Relaxed structures: P63/mmc Co(10-11) on Pnma ScAlO3(110)

4 cells of Co(10-11) on 1 of ScAlO3(110), with [1-210] along [001]; the film is strained by −0.1% and −2.1% in the plane and +1.2% along its normal. The learned potential PET-MAD placed the film on the substrate, for up to three pairs of terminations. DFT then relaxed up to 6 Å on each side of the interface, with the rest of the substrate held and the rest of the film rigid, and the same atoms of each slab alone.

The interface (Al18Co56O54Sc18), relaxed in r2SCAN+rVV10:
146
Lattice="4.9255 0 0 0 8.8816 0 0 0 46.08" pbc="T T F"
O 1.853 6.829 6.82
Sc 0.083 6.394 7.313
O 4.201 8.263 7.263
O 3.869 4.434 7.41
Al 2.651 7.757 8.071
Al 0.103 3.493 8.304
O 1.282 2.21 8.416
Sc 0.035 0.516 8.791
O 0.82 5.021 8.921
O 3.518 6.539 9.13
Sc 2.766 4.671 9.227
O 1.039 7.615 9.185
O 2.977 0.311 9.263
O 3.895 2.799 9.52
Al 2.361 1.868 10.085
Al 0.09 6.303 10.196
O 0.885 0.933 10.729
O 1.83 3.464 10.924
Sc 2.368 8.005 10.948
O 4.013 4.973 11.14
O 1.533 6.104 11.303
O 4.342 7.624 11.395
Sc 4.799 3.058 11.511
O 3.37 1.282 11.686
Al 2.453 4.769 12.221
Al 4.916 0.327 12.264
O 1.522 8.266 12.825
Sc 0.104 6.443 13.018
O 0.585 1.919 13.132
O 3.404 3.487 13.291
O 0.941 4.528 13.336
O 3.048 6.096 13.495
Sc 2.567 1.573 13.609
O 3.984 8.63 13.802
Al 0 3.24 14.37
Al 2.463 7.68 14.37
O 0.941 6.73 14.938
Sc 2.359 4.907 15.131
O 1.878 0.383 15.244
O 3.984 1.951 15.403
O 1.522 2.992 15.449
O 4.34 4.56 15.608
Sc 4.822 0.036 15.721
O 3.404 7.094 15.914
Al 2.463 1.703 16.482
Al 0 6.144 16.482
O 1.522 5.194 17.05
Sc 0.104 3.37 17.243
O 0.585 7.729 17.356
O 3.404 0.415 17.515
O 0.941 1.456 17.561
O 3.048 3.023 17.72
Sc 2.567 7.382 17.833
O 3.984 5.558 18.027
Al 0 0.167 18.594
Al 2.463 4.608 18.594
O 0.941 3.658 19.162
Sc 2.359 1.834 19.355
O 1.878 6.193 19.469
O 3.984 7.76 19.628
O 1.522 8.802 19.673
O 4.34 1.488 19.832
Sc 4.822 5.846 19.946
O 3.404 4.022 20.139
Al 0.012 3.077 20.698
Al 2.461 7.529 20.722
O 1.547 2.123 21.272
Sc 0.105 0.361 21.497
O 0.583 4.677 21.566
O 3.385 6.213 21.697
O 0.902 7.324 21.826
Sc 2.562 4.29 21.987
O 3.057 8.835 21.999
O 4.034 2.473 22.226
Al 4.849 5.993 22.796
Al 2.532 1.54 22.875
O 0.974 0.644 23.495
O 1.904 3.104 23.644
Sc 2.223 7.686 23.64
O 3.894 4.644 23.754
O 1.445 5.773 23.848
O 4.157 7.277 24.131
Sc 4.862 2.774 24.169
O 3.56 1.134 24.422
Al 2.307 4.479 24.769
Al 4.797 8.832 24.945
O 1.315 7.857 25.461
O 0.77 4.052 25.655
Sc 0.018 5.97 25.66
O 3.152 5.112 26.175
Co 1.677 8.251 27.329
Co 3.285 3.647 27.588
Co 0.773 3.744 27.567
Co 4.071 8.116 27.644
Co 4.449 1.521 27.691
Co 1.961 1.67 27.919
Co 3.006 6.028 27.907
Co 0.604 6.223 28.19
Co 0.633 0.203 29.411
Co 3.073 0.263 29.48
Co 1.876 4.646 29.511
Co 4.328 4.69 29.488
Co 0.63 2.58 29.75
Co 3.131 2.588 29.768
Co 1.9 7.112 29.852
Co 4.289 7.073 29.922
Co 1.856 1.211 31.358
Co 4.333 1.188 31.378
Co 0.654 5.643 31.386
Co 3.1 5.627 31.402
Co 1.873 3.543 31.712
Co 4.341 3.563 31.703
Co 0.634 8.03 31.731
Co 3.089 8.034 31.758
Co 0.637 2.16 33.295
Co 3.1 2.16 33.295
Co 1.869 6.601 33.295
Co 4.332 6.601 33.295
Co 1.869 0.103 33.613
Co 4.332 0.103 33.613
Co 0.637 4.544 33.613
Co 3.1 4.544 33.613
Co 1.869 3.144 35.203
Co 4.332 3.144 35.203
Co 0.637 7.585 35.203
Co 3.1 7.585 35.203
Co 0.637 1.088 35.521
Co 3.1 1.088 35.521
Co 1.869 5.529 35.521
Co 4.332 5.529 35.521
Co 0.637 4.128 37.11
Co 3.1 4.128 37.11
Co 1.869 8.569 37.11
Co 4.332 8.569 37.11
Co 1.869 2.072 37.428
Co 4.332 2.072 37.428
Co 0.637 6.513 37.428
Co 3.1 6.513 37.428
Co 0.637 0.672 39.018
Co 3.1 0.672 39.018
Co 1.869 5.112 39.018
Co 4.332 5.112 39.018
Co 0.637 3.056 39.336
Co 3.1 3.056 39.336
Co 1.869 7.497 39.336
Co 4.332 7.497 39.336

The strained slab of P63/mmc Co(10-11) alone (Co56), relaxed in r2SCAN+rVV10:
56
Lattice="4.9255 0 0 0 8.8816 0 0 0 25.6" pbc="T T F"
Co 0.622 3.769 6.952
Co 3.085 3.769 6.952
Co 1.854 8.21 6.952
Co 4.316 8.21 6.952
Co 1.853 1.653 7.279
Co 4.316 1.653 7.279
Co 0.622 6.094 7.279
Co 3.085 6.094 7.279
Co 0.622 0.281 8.837
Co 3.085 0.281 8.837
Co 1.853 4.722 8.837
Co 4.316 4.722 8.837
Co 0.622 2.655 9.161
Co 3.085 2.655 9.161
Co 1.853 7.096 9.161
Co 4.316 7.096 9.161
Co 1.853 1.261 10.741
Co 4.316 1.261 10.741
Co 0.622 5.701 10.741
Co 3.085 5.701 10.741
Co 1.853 3.626 11.062
Co 4.316 3.626 11.062
Co 0.622 8.067 11.062
Co 3.085 8.067 11.062
Co 0.622 2.233 12.641
Co 3.085 2.233 12.641
Co 1.853 6.674 12.641
Co 4.316 6.674 12.641
Co 1.853 0.176 12.959
Co 4.316 0.176 12.959
Co 0.622 4.617 12.959
Co 3.085 4.617 12.959
Co 1.853 3.217 14.549
Co 4.316 3.217 14.549
Co 0.622 7.658 14.549
Co 3.085 7.658 14.549
Co 0.622 1.161 14.867
Co 3.085 1.161 14.867
Co 1.853 5.601 14.867
Co 4.316 5.601 14.867
Co 0.622 4.201 16.457
Co 3.085 4.201 16.457
Co 1.853 8.642 16.457
Co 4.316 8.642 16.457
Co 1.853 2.145 16.774
Co 4.316 2.145 16.774
Co 0.622 6.586 16.774
Co 3.085 6.586 16.774
Co 0.622 0.745 18.364
Co 3.085 0.745 18.364
Co 1.853 5.186 18.364
Co 4.316 5.186 18.364
Co 0.622 3.129 18.682
Co 3.085 3.129 18.682
Co 1.853 7.57 18.682
Co 4.316 7.57 18.682

The interface (Al18Co56O54Sc18), relaxed in r2SCAN+rVV10:
146
Lattice="4.9255 0 0 0 8.8816 0 0 0 46.08" pbc="T T F"
O 2.222 8.846 6.786
Sc 2.658 1.879 6.97
O 4.632 1.795 7.132
O 3.269 3.928 7.404
Al 4.838 3.369 8.126
Al 2.444 7.834 8.156
O 1.549 2.369 8.621
O 0.601 4.911 8.759
Sc 0.146 0.689 8.854
O 3.297 6.521 8.963
O 0.899 7.657 9.025
O 3.107 0.279 9.245
Sc 2.523 4.582 9.18
O 4.035 2.71 9.625
Al 4.898 6.27 9.934
Al 2.482 1.861 10.207
O 0.993 0.883 10.713
Sc 2.352 7.919 10.917
O 1.874 3.455 10.964
O 3.973 5.014 11.071
O 1.473 6.071 11.154
O 4.327 7.622 11.309
Sc 4.834 3.153 11.495
O 3.418 1.281 11.687
Al 4.923 0.325 12.216
Al 2.46 4.788 12.16
O 1.522 8.266 12.77
Sc 0.104 6.443 12.963
O 0.585 1.919 13.076
O 3.404 3.487 13.235
O 0.941 4.528 13.281
O 3.048 6.096 13.44
Sc 2.567 1.573 13.553
O 3.984 8.63 13.747
Al 0 3.24 14.314
Al 2.463 7.68 14.314
O 0.941 6.73 14.882
Sc 2.359 4.907 15.075
O 1.878 0.383 15.188
O 3.984 1.951 15.348
O 1.522 2.992 15.393
O 4.34 4.56 15.552
Sc 4.822 0.036 15.666
O 3.404 7.094 15.859
Al 2.463 1.703 16.427
Al 0 6.144 16.427
O 1.522 5.194 16.994
Sc 0.104 3.37 17.188
O 0.585 7.729 17.301
O 3.404 0.415 17.46
O 0.941 1.456 17.506
O 3.048 3.023 17.665
Sc 2.567 7.382 17.778
O 3.984 5.558 17.971
Al 0 0.167 18.539
Al 2.463 4.608 18.539
O 0.941 3.658 19.107
Sc 2.359 1.834 19.3
O 1.878 6.193 19.413
O 3.984 7.76 19.572
O 1.522 8.802 19.618
O 4.34 1.488 19.777
Sc 4.822 5.846 19.89
O 3.404 4.022 20.084
Al 0.002 3.088 20.651
Al 2.469 7.5 20.66
O 1.511 2.132 21.2
Sc 0.111 0.264 21.373
O 0.612 4.667 21.532
O 3.444 6.234 21.675
O 0.961 7.272 21.757
O 3.065 8.834 21.844
Sc 2.585 4.365 21.987
O 3.947 2.525 22.171
Al 2.472 1.53 22.655
Al 0.037 6.001 22.883
O 0.975 0.633 23.264
Sc 2.425 7.655 23.551
O 3.996 4.67 23.715
O 1.829 3.107 23.75
O 1.643 5.741 23.83
O 4.333 7.334 24.045
Sc 4.751 2.76 24.091
O 3.478 0.94 24.166
Al 0.074 8.854 24.721
Al 2.54 4.527 24.773
O 1.648 8.223 25.405
O 3.433 3.302 25.739
Sc 2.376 1.449 25.767
O 0.394 1.54 25.755
Co 1.658 7.863 27.309
Co 0.464 3.614 27.487
Co 2.924 3.567 27.574
Co 4.064 8.035 27.598
Co 0.387 1.23 27.842
Co 1.72 5.591 27.862
Co 4.182 5.705 27.886
Co 2.893 1.058 28.168
Co 1.651 2.653 29.413
Co 0.478 7.062 29.406
Co 2.898 7.069 29.434
Co 4.154 2.607 29.469
Co 1.626 0.22 29.833
Co 0.459 4.699 29.761
Co 2.942 4.696 29.782
Co 4.172 0.223 29.892
Co 1.684 6.104 31.348
Co 4.154 6.111 31.341
Co 0.462 1.68 31.375
Co 2.906 1.665 31.353
Co 4.157 3.743 31.695
Co 1.693 3.752 31.683
Co 0.455 8.161 31.735
Co 2.912 8.167 31.717
Co 1.688 0.708 33.272
Co 4.151 0.708 33.272
Co 0.457 5.148 33.272
Co 2.92 5.148 33.272
Co 0.457 2.764 33.589
Co 2.92 2.764 33.589
Co 1.688 7.205 33.589
Co 4.151 7.205 33.589
Co 1.688 4.164 35.179
Co 4.151 4.164 35.179
Co 0.457 8.605 35.179
Co 2.92 8.605 35.179
Co 1.688 1.78 35.497
Co 4.151 1.78 35.497
Co 0.457 6.221 35.497
Co 2.92 6.221 35.497
Co 0.457 3.18 37.087
Co 2.92 3.18 37.087
Co 1.688 7.621 37.087
Co 4.151 7.621 37.087
Co 0.457 0.796 37.405
Co 2.92 0.796 37.405
Co 1.688 5.236 37.405
Co 4.151 5.236 37.405
Co 1.688 2.196 38.995
Co 4.151 2.196 38.995
Co 0.457 6.637 38.995
Co 2.92 6.637 38.995
Co 0.457 4.252 39.313
Co 2.92 4.252 39.313
Co 1.688 8.693 39.313
Co 4.151 8.693 39.313
